Relaxed surfaces of CoV8 (R-3)

Miller indices refer to the conventional cell with roughly a = 7.2 Å, c = 7.7 Å. A slab's termination, or an adsorbate's site, needn't be the most stable one. Unless it was free, the lattice is the bulk crystal's, which may come from another functional.

A (10-11) slab (3 Co and 24 V atoms, net moment 0.9 μB), relaxed in r2SCAN with the first 11 atoms held:
27
Lattice="4.8877 0 0 -0.4518 4.8667 0 0 0 28.5417" pbc="T T F"
V 2.22 0.64 11.579
Co 3.984 4.371 12.121
V 1.312 3.235 12.664
V 3.536 2.104 13.196
V 0.869 0.953 13.726
V 2.648 4.697 14.267
V -0.019 3.55 14.817
V 2.212 2.426 15.358
V 4.432 1.276 15.888
V 1.768 0.145 16.42
Co 3.532 3.875 16.963
Co 4.732 0.137 7.513
V 1.679 3.822 7.843
V 3.961 2.616 8.304
V 1.296 1.441 8.879
V 3.553 0.325 9.429
V 0.448 4.028 9.96
V 2.66 2.928 10.488
V -0.009 1.782 11.048
V 0.859 2.731 17.505
V 3.103 1.613 18.046
V 0.427 0.445 18.606
V 2.196 4.223 19.097
V 4.419 3.033 19.699
V 1.806 1.948 20.178
V 4.074 0.726 20.713
V 1.051 4.444 21.213

A (10-11) slab (6 Co and 48 V atoms, net moment 2.6 μB), relaxed in r2SCAN:
54
Lattice="4.8877 0 0 0.9036 9.7335 0 0 0 29.0843" pbc="T T F"
Co 0.13 0.227 7.515
V 4.504 7.878 7.789
V 4.219 2.906 7.857
V 2.701 0.745 8.346
V 3.172 5.597 8.328
V 1.784 3.502 8.895
V 2.197 8.345 8.896
V 0.868 6.176 9.329
V 0.426 1.325 9.452
V 4.41 4.071 9.985
V 4.869 8.949 9.958
V 3.096 1.975 10.511
V 3.546 6.833 10.45
V 2.202 4.731 11.002
V 2.672 9.583 11.049
V 1.319 7.453 11.542
V 0.881 2.601 11.597
Co 4.424 0.482 12.137
Co 4.858 5.361 12.101
V 3.988 8.112 12.648
V 3.533 3.246 12.657
V 2.219 1.129 13.215
V 2.655 6.004 13.17
V 1.315 3.905 13.716
V 1.77 8.765 13.728
V 4.892 1.788 14.291
V 5.329 6.667 14.261
V 3.98 4.565 14.793
V 4.446 9.42 14.824
V 2.669 2.449 15.368
V 3.117 7.322 15.356
V 1.329 0.35 15.915
V 1.765 5.225 15.869
V 0.452 3.108 16.428
V 0.899 7.976 16.437
Co 4.448 5.872 16.948
Co 4.014 0.993 16.983
V 3.103 3.752 17.487
V 3.568 8.634 17.543
V 2.216 6.505 18.035
V 1.782 1.623 18.083
V 0.888 4.379 18.573
V 1.342 9.254 18.634
V 4.462 2.283 19.1
V 4.906 7.139 19.126
V 3.558 5.029 19.632
V 3.116 0.178 19.756
V 2.2 2.852 20.189
V 2.691 7.742 20.188
V 1.283 5.609 20.738
V 0.812 0.757 20.757
V 4.652 3.448 21.228
V 5.272 8.209 21.295
Co 3.854 6.126 21.569

A (10-10) slab (5 Co and 40 V atoms, net moment 4 μB), relaxed in r2SCAN:
45
Lattice="7.2246 0 0 0 7.6432 0 0 0 22.9174" pbc="T T F"
V 2.371 0.883 7.271
V 4.823 1.69 7.303
V 0.004 2.51 7.33
V 2.456 3.381 7.311
V 4.799 4.193 7.266
V 7.136 5.175 7.313
V 4.828 6.826 7.29
V 2.407 5.951 7.353
Co 7.212 0.008 7.515
V 6.008 3.384 9.347
V 1.188 4.266 9.325
V 3.601 0.033 9.35
V 6.007 0.856 9.376
V 1.23 1.749 9.364
Co 3.617 2.557 9.354
V 3.6 5.084 9.362
V 5.991 5.92 9.382
V 1.198 6.8 9.354
V 4.815 6.79 11.444
V 2.397 0.857 11.453
V 4.828 1.69 11.464
V 7.223 2.566 11.465
V 2.41 3.401 11.473
V 4.816 4.24 11.462
Co 0 5.095 11.459
V 2.408 5.951 11.456
V 0.002 7.624 11.452
V 1.218 1.692 13.542
V 1.233 4.271 13.535
V 5.994 0.799 13.553
V 3.623 2.515 13.567
V 6.026 3.391 13.563
V 3.625 5.107 13.555
V 6.037 5.925 13.592
V 1.216 6.807 13.57
Co 3.608 7.634 13.564
Co 0.013 2.539 15.403
V 7.22 0.038 15.587
V 2.401 0.858 15.614
V 4.853 1.665 15.647
V 2.396 3.365 15.628
V 4.818 4.24 15.564
V 0.089 5.016 15.605
V 4.769 6.81 15.606
V 2.426 5.998 15.651

A (01-12) slab (4 Co and 32 V atoms, net moment 3.6 μB), relaxed in r2SCAN with the first 14 atoms held:
36
Lattice="4.8877 0 0 0 7.2246 0 0 0 27.2543" pbc="T T F"
V 4.853 3.612 11.253
V 2.633 4.822 11.631
V 0.409 6.018 11.994
Co 3.08 0 12.352
V 0.864 1.207 12.711
V 3.528 2.403 13.074
V 1.308 3.612 13.452
V 3.965 4.808 13.803
V 1.744 6.029 14.163
V 4.401 0 14.514
V 2.181 1.209 14.892
V 4.845 2.405 15.255
Co 2.629 3.612 15.614
V 0.413 4.819 15.972
V 0.06 4.634 7.484
V 2.67 5.92 7.703
V 0.442 7.18 7.984
V 3.164 1.249 8.362
V 0.964 2.396 8.738
Co 3.584 3.601 9.174
V 1.358 4.792 9.46
V 3.97 6.031 9.79
V 1.764 0.007 10.156
V 4.444 1.185 10.533
V 2.22 2.385 10.901
V 3.062 5.986 16.337
V 0.827 7.215 16.719
V 3.484 1.192 17.073
V 1.266 2.457 17.431
V 3.946 3.593 17.769
V 1.742 4.853 18.26
V 4.295 6.027 18.527
Co 2.109 0.055 18.706
V 4.79 1.238 19.22
V 2.496 2.379 19.503
V 0.179 3.704 19.913

A (2-1-13) slab (5 Co and 40 V atoms, net moment 4.8 μB), relaxed in r2SCAN:
45
Lattice="4.8877 0 0 -0.4518 11.3171 0 0 0 22.9113" pbc="T T F"
V -0.015 6.89 7.245
V 1.344 0.565 7.307
V 4.059 1.945 7.326
V 1.776 3.17 7.332
V 2.299 5.681 7.317
V 2.606 8.21 7.284
V 0.41 9.406 7.341
V 3.121 10.677 7.263
Co 4.454 4.407 7.488
V 0.884 5.045 9.346
V 1.311 7.555 9.348
V 2.68 1.251 9.36
V 0.472 2.49 9.389
V 3.118 3.775 9.364
V 3.543 6.342 9.355
Co 3.989 8.809 9.373
V 1.798 10.045 9.364
V -0.441 11.295 9.361
V 4.427 4.396 11.449
V -0.012 6.906 11.438
V 1.317 0.616 11.452
Co 3.984 1.88 11.456
V 1.763 3.143 11.46
V 2.202 5.661 11.459
V 2.641 8.17 11.473
V 0.427 9.415 11.452
V 3.09 10.681 11.462
V 2.608 1.269 13.522
V 0.83 5.032 13.547
Co 3.528 6.267 13.538
V 4.398 11.301 13.547
V 0.4 2.508 13.551
V 3.069 3.781 13.551
V 1.318 7.521 13.563
V 3.973 8.734 13.556
V 1.744 10.032 13.566
Co 3.063 10.67 15.423
V 1.304 0.589 15.58
V 3.909 1.814 15.586
V 1.737 3.194 15.604
V 4.395 4.4 15.648
V 2.219 5.67 15.57
V 0.023 6.866 15.628
V 0.33 9.396 15.594
V 2.644 8.186 15.666

A (11-20) slab (3 Co and 24 V atoms, net moment 8.7 μB), relaxed in r2SCAN:
27
Lattice="4.8877 0 0 -0.9036 6.5227 0 0 0 24.2031" pbc="T T F"
V 3.432 5.745 7.33
V 0.687 1.48 7.361
V 2.371 3.446 7.391
V 3.075 1.081 8.488
V 0.854 5.394 8.468
Co -0.412 3.301 8.552
V 0.428 0.702 9.651
V 1.809 2.894 9.678
V 3.064 5.094 9.655
V 2.653 0.339 10.884
V 4.002 2.54 10.886
V 0.439 4.719 10.903
Co 0 0 12.102
V 1.316 2.16 12.093
V 2.668 4.362 12.11
V 3.545 1.803 13.3
V -0.018 3.983 13.317
V 1.331 6.184 13.319
V 0.92 1.429 14.548
V 2.175 3.629 14.525
V 3.556 5.821 14.552
V 3.13 1.129 15.735
Co 4.396 3.222 15.651
V 0.909 5.441 15.716
V 1.613 3.077 16.812
V 3.297 5.042 16.843
V 0.552 0.778 16.873

A (22-43) slab (7 Co and 56 V atoms, net moment 10.9 μB), relaxed in r2SCAN:
63
Lattice="6.585 0 0 2.6218 11.8692 0 0 0 23.4172" pbc="T T F"
V 7.079 4.456 7.246
V 4.735 6.018 7.236
V 1.919 0.816 7.267
V 5.831 1.9 7.255
V 3.212 3.556 7.328
V 1.971 6.979 7.33
V 3.398 9.754 7.261
V 7.19 11.114 7.28
Co 5.912 8.554 7.57
V 3.93 1.309 8.715
V 1.308 2.619 8.745
V 3.894 7.891 8.738
V 7.903 9.198 8.737
V 5.26 10.522 8.706
V 9.193 11.839 8.684
V 5.226 3.942 8.754
Co 2.601 5.254 8.804
V 6.577 6.551 8.771
V 1.966 0.646 10.189
Co 5.916 1.935 10.208
V 7.228 4.59 10.213
V 4.548 5.922 10.218
V 3.287 9.881 10.228
V 7.221 11.194 10.209
V 3.295 3.251 10.253
V 1.926 7.274 10.251
V 5.898 8.561 10.304
V 3.951 1.307 11.69
V 1.313 2.63 11.695
V 5.267 3.952 11.702
V 2.599 5.27 11.715
V 6.552 6.593 11.722
V 3.914 7.916 11.727
V 7.876 9.244 11.733
Co 5.244 10.546 11.709
V 9.196 11.848 11.684
V 1.967 0.661 13.113
V 5.939 1.948 13.166
V 3.317 3.3 13.199
V 7.222 4.632 13.204
V 4.57 5.971 13.165
Co 1.949 7.287 13.21
V 5.9 8.577 13.228
V 3.267 9.898 13.208
V 7.2 11.211 13.189
V 1.288 2.671 14.646
Co 5.265 3.968 14.614
V 6.547 0.025 14.68
V 3.972 1.331 14.68
V 2.639 5.281 14.663
V 6.557 6.604 14.673
V 3.936 7.914 14.702
V 7.879 9.253 14.734
V 5.227 10.57 14.711
Co 1.953 0.669 15.847
V 5.895 2.244 16.087
V 4.654 5.667 16.089
V 3.297 9.978 16.137
V 3.13 3.204 16.182
V 7.371 4.767 16.171
V 2.035 7.322 16.162
V 5.947 8.406 16.15
V 7.089 11.337 16.156

A (0001) slab (5 Co and 40 V atoms, net moment 10.4 μB), relaxed in r2SCAN:
45
Lattice="7.2246 0 0 3.6123 6.2567 0 0 0 26.4489" pbc="T T F"
V 6.138 1.927 7.42
V 9.711 4.352 7.42
V 5.825 6.234 7.42
V 3.612 2.086 8.124
V 7.225 4.171 8.126
Co 0 0 8.364
V 8.442 2.118 8.912
V 4.837 4.143 8.912
V 8.394 6.252 8.912
V 6.024 2.092 9.804
V 9.626 4.171 9.804
V 6.024 6.25 9.804
Co 7.225 4.171 10.643
V 0 0 10.686
V 3.612 2.086 10.659
V 4.807 0.006 11.524
V 1.214 2.091 11.524
V 4.816 4.16 11.524
V 2.404 0.001 12.38
V 6.021 2.081 12.38
V 2.411 4.174 12.38
V 0 0 13.232
Co 3.612 2.086 13.224
V 7.225 4.171 13.217
V 8.428 2.09 14.069
V 4.821 4.17 14.069
V 8.425 6.254 14.069
V 2.408 0.011 14.925
V 6.011 2.08 14.925
V 2.418 4.166 14.925
Co 0 0 15.806
V 3.612 2.086 15.79
V 7.225 4.171 15.763
V 4.823 0 16.645
V 1.2 2.08 16.645
V 4.813 4.177 16.645
V 2.387 0.028 17.537
V 6.007 2.053 17.537
V 2.443 4.175 17.537
Co 7.225 4.171 18.085
V 0 0 18.323
V 3.612 2.086 18.325
V 8.311 2.244 19.029
V 5.012 4.194 19.029
V 8.351 6.076 19.029

A (02-21) slab (4 Co and 32 V atoms, net moment 6 μB), relaxed in r2SCAN with the first 14 atoms held:
36
Lattice="6.585 0 0 -2.6218 6.0406 0 0 0 25.8259" pbc="T T F"
Co 0 4.32 10.82
V 1.977 5.897 11.136
V -0.011 1.438 11.465
V 1.96 3.034 11.78
V 3.945 4.609 12.114
V 1.969 0.152 12.421
V 3.954 1.726 12.755
V -0.659 3.322 13.07
V 1.315 4.904 13.399
Co 5.914 0.44 13.715
V 1.307 2.017 14.031
V 3.281 3.598 14.36
V -1.332 5.194 14.675
V 3.275 0.728 15.009
V 3.11 4.807 7.362
V 1.293 0.523 7.626
V -1.321 3.699 8.148
Co 3.26 2.153 8.178
V 0.648 5.312 8.593
V 5.247 0.878 8.821
V 0.68 2.481 9.161
V 2.639 4.047 9.54
V -1.966 5.615 9.796
V 2.615 1.149 10.16
V 4.656 2.752 10.485
V 5.263 2.315 15.344
V 0.67 3.9 15.691
V 2.629 5.515 15.983
V 0.631 1.033 16.29
Co 2.634 2.608 16.518
V 4.62 4.176 16.933
V 0.008 5.864 17.246
V 4.578 1.361 17.557
V 0.061 2.89 17.885
V 2.152 4.515 18.147
V 0.163 0.076 18.427

A (21-31) slab (5 Co and 40 V atoms, net moment 2.5 μB), relaxed in r2SCAN with the first 17 atoms held:
45
Lattice="4.8877 0 0 -1.3554 10.4296 0 0 0 25.6006" pbc="T T F"
V 0.861 7.173 10.802
V 1.768 4.371 11.045
V 2.663 1.588 11.304
V 2.196 9.212 11.543
V 3.084 6.418 11.798
Co 3.984 3.617 12.053
V -0.004 0.815 12.308
V -0.471 8.451 12.563
V 0.417 5.645 12.802
V 1.312 2.862 13.061
V 2.22 0.061 13.304
V 1.76 7.707 13.563
V 2.648 4.901 13.802
V 3.536 2.108 14.057
Co 3.08 9.736 14.312
V 3.98 6.934 14.567
V -0.019 4.14 14.822
V 3.297 4.368 7.329
Co 4.382 1.825 7.793
V -1.159 9.215 7.889
V -0.121 6.536 7.981
V 0.813 3.788 8.327
V 1.771 0.981 8.415
V 1.212 8.645 8.763
V 2.206 5.942 9.006
V 3.077 3.117 9.316
V 4.002 0.252 9.546
Co 3.537 7.92 9.865
V -0.456 5.151 10.006
V 0.463 2.344 10.325
V -0.039 9.963 10.517
V 0.869 1.349 15.076
V 0.423 9.009 15.369
V 1.293 6.21 15.575
V 2.181 3.453 15.833
V 3.085 0.627 16.087
V 2.658 8.269 16.295
Co 3.539 5.446 16.499
V 4.412 2.677 16.862
V -0.849 10.356 17.136
V 0.062 7.615 17.302
V 0.787 4.849 17.523
V 1.824 2.015 17.771
V 1.58 9.645 18.031
V 2.486 6.799 18.196

A (11-23) slab (10 Co and 80 V atoms, net moment 3.3 μB), relaxed in r2SCAN:
90
Lattice="4.8877 0 0 0.9036 22.6341 0 0 0 24.9933" pbc="T T F"
V 2.099 10.804 7.295
V 2.489 21.929 7.35
Co 5.478 18.192 7.566
V 2.922 8.064 7.915
V 4.711 11.876 8.048
V 3.239 19.238 8.012
V 4.225 0.45 8.077
V 0.89 3.854 8.067
V 1.312 15.448 8.104
V 3.574 5.187 8.624
V 0.554 9.153 8.554
V 0.927 20.349 8.646
V 1.97 1.451 8.696
V 2.435 12.9 8.684
V 4.022 16.578 8.754
V 1.301 6.296 9.215
V 3.194 10.123 9.328
Co 4.498 2.481 9.448
V 1.762 17.626 9.444
V 3.59 21.39 9.425
Co 4.975 13.895 9.476
V 4.019 7.352 9.949
V 2.25 3.584 10.033
V 0.957 11.131 10.011
V 2.725 14.944 10.122
V 4.421 18.681 10.142
V 1.365 22.393 10.07
V 1.788 8.397 10.609
V 4.885 4.634 10.702
V 3.113 0.822 10.787
V 3.599 12.176 10.757
V 5.351 15.979 10.831
V 2.208 19.708 10.801
V 0.884 1.891 11.429
V 2.664 5.676 11.38
Co 4.447 9.439 11.374
V 1.35 13.239 11.437
Co 4.883 20.747 11.507
V 3.117 17.016 11.559
V 0.453 6.708 12.056
V 2.219 10.47 12.077
V 3.553 2.941 12.155
V 4.003 14.264 12.223
V 0.879 18.046 12.248
V 2.663 21.787 12.179
V 3.105 7.747 12.745
V 4.415 0.217 12.838
V 1.321 4.005 12.814
V 4.869 11.529 12.77
V 1.765 15.322 12.916
V 3.531 19.084 12.937
V 0.867 8.776 13.434
Co 3.989 5.046 13.486
V 2.196 1.268 13.564
V 2.635 12.554 13.556
Co 4.425 16.354 13.619
V 1.32 20.117 13.614
V 4.855 2.336 14.207
V 1.776 6.085 14.193
V 3.521 9.814 14.162
V 5.273 13.617 14.236
V 3.986 21.159 14.291
V 2.197 17.396 14.384
V 2.62 3.4 14.923
V 4.45 7.112 14.851
V 1.259 10.849 14.871
V 3.027 14.662 14.982
V 4.853 18.441 15.044
V 1.735 22.209 14.961
Co 3.471 0.678 15.545
V 2.222 8.167 15.549
Co 3.897 11.898 15.517
V 0.394 4.403 15.569
V 0.79 15.67 15.665
V 2.683 19.497 15.778
V 4.85 9.215 16.239
V 1.11 1.707 16.297
V 3.057 5.444 16.347
V 1.549 12.892 16.309
V 3.43 16.639 16.439
V 5.298 20.606 16.37
V 3.743 2.709 16.916
V 2.672 10.345 16.889
V 4.16 13.917 16.945
V 3.094 21.939 16.926
V 0.745 6.554 16.981
V 1.062 17.728 17.078
Co 3.394 7.601 17.428
V 1.495 3.864 17.643
V 1.885 14.988 17.699

A (12-32) slab (6 Co and 48 V atoms, net moment 2.9 μB), relaxed in r2SCAN with the first 20 atoms held:
54
Lattice="6.585 0 0 -0.6707 8.6968 0 0 0 26.4031" pbc="T T F"
V -0.009 1.496 11.079
V 2.61 0.192 11.302
V 4.584 7.588 11.512
V 0.619 6.284 11.735
V 3.266 4.995 11.96
V 5.897 3.696 12.19
Co 1.951 2.39 12.412
V 4.591 1.083 12.635
V -0.035 8.481 12.865
V 2.612 7.192 13.09
V 5.232 5.888 13.313
V 1.292 4.587 13.523
V 3.911 3.283 13.746
V -0.026 1.994 13.971
V 2.604 0.695 14.201
Co 4.573 8.086 14.423
V 0.627 6.779 14.646
V 3.258 5.48 14.875
V 5.905 4.191 15.101
V 1.94 2.888 15.324
V 2.562 6.376 7.38
V 5.199 4.841 7.466
V 1.298 3.72 7.759
V 3.821 2.239 7.924
V 0.158 1.023 8.127
V 4.606 7.139 8.574
Co 1.984 8.379 8.581
V 0.6 5.842 8.841
V 3.274 4.552 9.05
V 5.881 3.209 9.232
V 1.976 1.948 9.484
V 4.596 0.616 9.695
V -0.006 8.036 9.934
V 2.609 6.707 10.181
Co 5.244 5.389 10.414
V 1.302 4.092 10.624
V 3.929 2.793 10.827
V 4.581 1.545 15.484
V 0.638 0.28 15.762
V 2.581 7.684 16.027
V 5.242 6.375 16.258
Co 1.281 5.09 16.395
V 3.889 3.797 16.651
V -0.02 2.47 16.87
V 2.581 1.211 17.13
V 4.593 8.55 17.329
V 0.646 7.242 17.596
V 3.307 6.056 17.787
V 5.749 4.612 18.078
Co 4.605 2.029 18.197
V 1.934 3.601 18.166
V 0.536 0.918 18.634
V 2.596 8.351 18.909
V 5.26 6.993 19.08

A (3-1-21) slab (5 Co and 40 V atoms, net moment 5.7 μB), relaxed in r2SCAN:
45
Lattice="4.8877 0 0 1.3554 10.4296 0 0 0 25.602" pbc="T T F"
V 2.984 4.242 7.387
V 3.12 0.22 7.668
V 4.501 6.614 7.811
V 4.636 2.341 8.074
Co 5.815 8.684 8.532
V 0.844 4.49 8.578
V 0.838 0.239 8.799
V 2.188 6.618 8.995
V 2.224 2.41 9.187
V 3.609 8.709 9.479
V 3.539 4.523 9.734
V 3.534 0.419 10.033
V 4.88 6.662 10.263
Co 4.875 2.491 10.517
V 1.37 8.784 10.798
V 1.331 4.599 11.006
V 1.321 0.482 11.291
V 2.676 6.743 11.538
V 2.667 2.577 11.791
V 4.024 8.846 12.078
V 3.994 4.701 12.273
V 3.994 0.534 12.553
Co 5.339 6.813 12.801
V 0.442 2.662 13.048
V 1.798 8.925 13.329
V 1.767 4.78 13.524
V 1.769 0.619 13.811
V 3.115 6.883 14.063
V 3.115 2.714 14.311
V 4.46 9.027 14.596
V 4.421 4.842 14.804
Co 4.448 0.705 15.085
V 0.912 6.964 15.339
V 0.902 2.777 15.569
V 2.253 9.103 15.868
V 2.182 4.916 16.123
V 2.212 0.787 16.415
V 3.603 7.008 16.607
V 3.597 2.957 16.803
V 4.947 9.135 17.024
Co 4.864 4.942 17.07
V 4.687 0.855 17.528
V 1.291 7.011 17.791
V 1.316 2.976 17.934
V 2.808 9.384 18.215

A (3-2-12) slab (6 Co and 48 V atoms, net moment 9.3 μB), relaxed in r2SCAN:
54
Lattice="6.585 0 0 0.6707 8.6968 0 0 0 26.3887" pbc="T T F"
V 1.431 6.671 7.402
V 5.921 4.844 7.58
V 3.88 3.145 7.849
V 1.781 1.383 7.951
V 5.221 7.131 8.383
Co 7.154 8.67 8.435
V 3.318 5.435 8.643
V 1.293 3.896 8.852
V 5.93 2.316 9
V 3.958 0.682 9.298
V 2.633 7.78 9.503
V 0.657 6.203 9.691
V 5.274 4.601 9.923
Co 3.274 2.991 10.169
V 1.313 1.428 10.372
V 6.566 8.495 10.647
V 4.611 6.899 10.842
V 2.633 5.276 11.045
V 0.639 3.713 11.286
V 5.238 2.118 11.497
V 3.266 0.493 11.763
V 1.962 7.589 11.97
Co 6.589 6.007 12.19
V 4.599 4.404 12.408
V 2.62 2.809 12.668
V 0.657 1.208 12.87
V 5.927 8.31 13.099
V 3.951 6.694 13.29
V 1.965 5.099 13.519
V 6.587 3.499 13.721
V 4.607 1.903 13.981
Co 2.618 0.3 14.198
V 1.33 7.415 14.418
V 5.941 5.814 14.625
V 3.968 4.19 14.892
V 1.983 2.594 15.102
V 6.573 1.031 15.343
V 5.266 8.105 15.547
V 3.311 6.509 15.742
V 1.309 4.879 16.016
Co 5.932 3.316 16.219
V 3.933 1.706 16.466
V 1.965 0.104 16.698
V 0.659 7.224 16.886
V 5.249 5.625 17.091
V 3.277 3.992 17.389
V 1.329 2.411 17.537
V 5.889 0.872 17.746
Co 2.723 6.334 17.953
V 4.657 7.873 18.006
V 0.841 4.924 18.438
V 5.326 3.162 18.539
V 3.285 1.463 18.809
V 1.861 8.333 18.986
